Relaxed surfaces of BaSrTh2Sc4Pt2Ge2N2 (Pmma)

Miller indices refer to the conventional cell with roughly a = 6.3 Å, b = 6.2 Å, c = 15.7 Å. A slab's termination, or an adsorbate's site, needn't be the most stable one. Unless it was free, the lattice is the bulk crystal's, which may come from another functional.

A (001) slab (2 Ba, 4 Ge, 4 N, 4 Pt, 8 Sc, 2 Sr and 4 Th atoms), relaxed in r2SCAN:
28
Lattice="6.1557 0 0 0 6.1525 0 0 0 29.682" pbc="T T F"
Ba 0 1.538 7.767
Sr 3.078 4.614 8.008
Pt 3.078 1.538 9.08
Pt 0 4.614 9.079
Sc 1.538 0.001 10.795
Sc 4.618 0.001 10.795
Sc 1.538 3.075 10.795
Sc 4.618 3.075 10.795
N 0 1.538 11.057
N 3.078 4.614 11.054
Ge 3.078 1.538 12.941
Ge 0 4.614 12.941
Th 0 1.538 13.511
Th 3.078 4.614 13.507
Th 3.078 1.538 16.175
Th 0 4.614 16.171
Ge 0 1.538 16.741
Ge 3.078 4.614 16.741
N 3.078 1.538 18.628
N 0 4.614 18.625
Sc 1.538 3.077 18.887
Sc 4.618 3.077 18.887
Sc 1.538 6.152 18.887
Sc 4.618 6.152 18.887
Pt 0 1.538 20.603
Pt 3.078 4.614 20.602
Sr 3.078 1.538 21.674
Ba 0 4.614 21.915

A (001) slab with BaGe2N2Sc4SrTh2 beyond the crystal's formula (8 Ba, 16 Ge, 16 N, 14 Pt, 32 Sc, 8 Sr and 16 Th atoms), relaxed in r2SCAN:
110
Lattice="8.7032 0 0 -0.0046 8.7032 0 0 0 46.1693" pbc="T T F"
Ba 1.073 1.094 7.84
Ba 5.442 5.425 7.84
Sr 5.474 1.123 8.041
Sr 1.041 5.395 8.041
Pt 3.258 3.259 9.046
Pt 7.609 3.259 9.042
Pt 7.607 7.611 9.046
Sc 7.614 1.081 10.772
Sc 1.084 3.256 10.772
Sc 5.431 3.262 10.772
Sc 7.605 5.437 10.772
Sc 3.261 1.12 10.853
Sc 3.254 5.398 10.853
Sc 1.043 7.609 10.853
Sc 5.468 7.613 10.853
N 1.102 1.064 10.965
N 5.419 1.068 10.974
N 1.096 5.45 10.972
N 5.413 5.455 10.965
Ge 3.258 3.26 12.914
Ge 7.609 3.259 12.889
Ge 3.255 7.611 12.888
Ge 7.607 7.611 12.914
Th 1.08 1.087 13.51
Th 5.44 1.089 13.507
Th 1.076 5.43 13.507
Th 5.436 5.432 13.51
Th 3.259 3.26 16.136
Th 7.61 3.26 16.134
Th 3.256 7.612 16.133
Th 7.608 7.612 16.136
Ge 1.084 1.085 16.731
Ge 5.436 1.085 16.726
Ge 1.081 5.436 16.726
Ge 5.434 5.436 16.731
N 3.259 3.261 18.622
N 7.61 3.26 18.62
N 3.257 7.612 18.614
N 7.608 7.612 18.622
Sc 3.263 1.083 18.843
Sc 7.609 1.086 18.844
Sc 1.081 3.263 18.844
Sc 5.436 3.258 18.844
Sc 3.255 5.438 18.843
Sc 7.612 5.435 18.844
Sc 1.082 7.61 18.843
Sc 5.431 7.615 18.843
Pt 1.085 1.084 20.613
Pt 5.435 1.084 20.636
Pt 1.083 5.437 20.636
Pt 5.433 5.437 20.613
Sr 7.611 3.261 21.637
Sr 3.257 7.612 21.639
Ba 3.26 3.261 21.765
Ba 7.609 7.613 21.765
Ba 1.09 1.09 24.404
Ba 5.439 5.442 24.404
Sr 5.442 1.091 24.533
Sr 1.088 5.442 24.531
Pt 7.617 3.267 25.533
Pt 3.262 7.618 25.533
Pt 3.264 3.267 25.557
Pt 7.615 7.618 25.557
Sc 3.268 1.088 27.326
Sc 7.616 1.094 27.326
Sc 1.087 3.268 27.326
Sc 5.444 3.265 27.326
Sc 3.263 5.445 27.326
Sc 7.617 5.44 27.326
Sc 1.09 7.617 27.326
Sc 5.436 7.62 27.326
N 1.091 1.091 27.548
N 5.442 1.091 27.549
N 5.44 5.443 27.548
N 1.088 5.443 27.556
Ge 3.266 3.267 29.439
Ge 7.617 3.267 29.444
Ge 3.264 7.619 29.444
Ge 7.614 7.619 29.439
Th 1.091 1.091 30.033
Th 5.442 1.091 30.036
Th 1.088 5.443 30.036
Th 5.44 5.443 30.033
Th 3.27 3.264 32.66
Th 7.613 3.263 32.662
Th 3.269 7.625 32.662
Th 7.612 7.623 32.66
Ge 1.091 1.092 33.255
Ge 5.443 1.092 33.28
Ge 1.09 5.444 33.281
Ge 5.441 5.444 33.255
N 3.247 3.287 35.204
N 7.633 3.283 35.195
N 3.249 7.605 35.197
N 7.635 7.6 35.204
Sc 1.088 3.231 35.316
Sc 3.302 5.446 35.316
Sc 7.58 5.442 35.316
Sc 1.091 7.656 35.316
Sc 3.265 1.095 35.397
Sc 7.621 1.089 35.397
Sc 5.439 3.27 35.397
Sc 5.443 7.617 35.397
Pt 1.092 1.092 37.123
Pt 5.443 1.092 37.128
Pt 5.441 5.444 37.123
Sr 7.578 3.228 38.128
Sr 3.304 7.659 38.128
Ba 3.277 3.258 38.33
Ba 7.606 7.63 38.33

A (001) slab with Ba2Sr2 beyond the crystal's formula (4 Ba, 4 Ge, 4 N, 4 Pt, 8 Sc, 4 Sr and 4 Th atoms), relaxed in r2SCAN:
32
Lattice="6.1557 0 0 0 6.1525 0 0 0 35.147" pbc="T T F"
Ba 0 4.614 7.717
Sr 3.078 1.538 7.932
Ba 0 1.538 10.686
Sr 3.078 4.614 10.78
Pt 3.078 1.538 11.713
Pt 0 4.614 11.722
Sc 1.539 3.078 13.547
Sc 4.617 3.078 13.547
Sc 1.539 6.15 13.547
Sc 4.617 6.15 13.547
N 0 1.538 13.761
N 3.078 4.614 13.754
Ge 3.078 1.538 15.666
Ge 0 4.614 15.666
Th 0 1.538 16.252
Th 3.078 4.614 16.251
Th 3.078 1.538 18.896
Th 0 4.614 18.895
Ge 0 1.538 19.481
Ge 3.078 4.614 19.481
N 3.078 1.538 21.393
N 0 4.614 21.386
Sc 1.539 0.002 21.6
Sc 4.617 0.002 21.6
Sc 1.539 3.074 21.6
Sc 4.617 3.074 21.6
Pt 0 1.538 23.425
Pt 3.078 4.614 23.434
Sr 3.078 1.538 24.367
Ba 0 4.614 24.461
Sr 3.078 4.614 27.215
Ba 0 1.538 27.43

A (001) slab with BaGe2Pt2Sc4SrTh2 beyond the crystal's formula (8 Ba, 16 Ge, 14 N, 16 Pt, 32 Sc, 8 Sr and 16 Th atoms), relaxed in r2SCAN:
110
Lattice="8.7032 0 0 -0.0046 8.7032 0 0 0 46.1693" pbc="T T F"
Ba 5.44 5.442 7.562
Ba 1.09 1.091 7.772
Sr 5.442 1.091 7.972
Sr 1.088 5.442 7.972
Pt 3.309 3.311 9.084
Pt 7.572 3.311 9.085
Pt 3.307 7.574 9.085
Pt 7.57 7.574 9.084
Sc 3.258 1.091 10.774
Sc 7.626 1.091 10.774
Sc 5.441 3.206 10.776
Sc 1.089 3.258 10.774
Sc 3.203 5.443 10.776
Sc 7.676 5.442 10.777
Sc 1.087 7.627 10.774
Sc 5.438 7.679 10.777
N 1.09 1.091 11.029
N 5.442 1.091 11.031
N 1.088 5.443 11.031
Ge 3.284 3.286 12.893
Ge 7.597 3.286 12.894
Ge 3.282 7.599 12.894
Ge 7.594 7.598 12.893
Th 1.09 1.09 13.497
Th 5.442 1.091 13.525
Th 1.088 5.442 13.525
Th 5.439 5.442 13.57
Th 3.268 3.269 16.135
Th 7.611 3.27 16.136
Th 3.266 7.613 16.136
Th 7.609 7.613 16.135
Ge 1.089 1.089 16.729
Ge 5.441 1.09 16.738
Ge 1.087 5.441 16.738
Ge 5.438 5.441 16.756
N 3.263 3.265 18.622
N 7.616 3.265 18.623
N 3.261 7.617 18.623
N 7.613 7.617 18.622
Sc 3.267 1.088 18.846
Sc 7.614 1.091 18.847
Sc 1.086 3.267 18.846
Sc 5.441 3.262 18.85
Sc 3.259 5.442 18.85
Sc 1.087 7.615 18.847
Sc 7.617 5.44 18.85
Sc 5.436 7.62 18.85
Pt 1.089 1.089 20.617
Pt 5.44 1.089 20.641
Pt 1.086 5.441 20.641
Pt 5.438 5.441 20.62
Sr 7.615 3.264 21.641
Sr 3.26 7.616 21.641
Ba 3.261 3.263 21.769
Ba 7.614 7.618 21.772
Ba 1.088 1.088 24.4
Ba 5.434 5.437 24.397
Sr 5.438 1.087 24.528
Sr 1.084 5.438 24.528
Pt 7.612 3.262 25.528
Pt 3.258 7.614 25.528
Pt 7.61 7.614 25.549
Pt 3.261 3.262 25.552
Sc 3.263 1.084 27.323
Sc 7.612 1.09 27.319
Sc 1.082 3.264 27.323
Sc 5.439 3.261 27.323
Sc 3.258 5.44 27.323
Sc 7.612 5.435 27.319
Sc 1.086 7.612 27.319
Sc 5.431 7.615 27.319
N 1.087 1.087 27.547
N 5.437 1.087 27.546
N 1.084 5.438 27.546
N 5.435 5.437 27.547
Ge 3.26 3.262 29.44
Ge 7.612 3.262 29.432
Ge 3.258 7.613 29.432
Ge 7.61 7.614 29.413
Th 1.082 1.082 30.035
Th 5.441 1.082 30.033
Th 1.079 5.442 30.033
Th 5.439 5.442 30.035
Th 7.611 3.261 32.645
Th 3.257 7.612 32.645
Th 7.609 7.613 32.599
Th 3.26 3.261 32.672
Ge 1.065 1.066 33.276
Ge 5.456 1.066 33.275
Ge 1.063 5.456 33.275
Ge 5.454 5.457 33.276
N 3.259 3.261 35.14
N 7.611 3.261 35.138
N 3.257 7.612 35.138
Sc 3.26 1.093 35.395
Sc 7.612 1.146 35.393
Sc 1.092 3.261 35.395
Sc 5.426 3.261 35.395
Sc 3.258 5.428 35.395
Sc 7.61 5.376 35.393
Sc 1.142 7.612 35.393
Sc 5.372 7.612 35.393
Pt 1.04 1.04 37.085
Pt 5.48 1.04 37.085
Pt 1.038 5.481 37.085
Pt 5.478 5.481 37.085
Sr 7.611 3.261 38.198
Sr 3.257 7.613 38.198
Ba 3.259 3.261 38.398
Ba 7.608 7.612 38.608
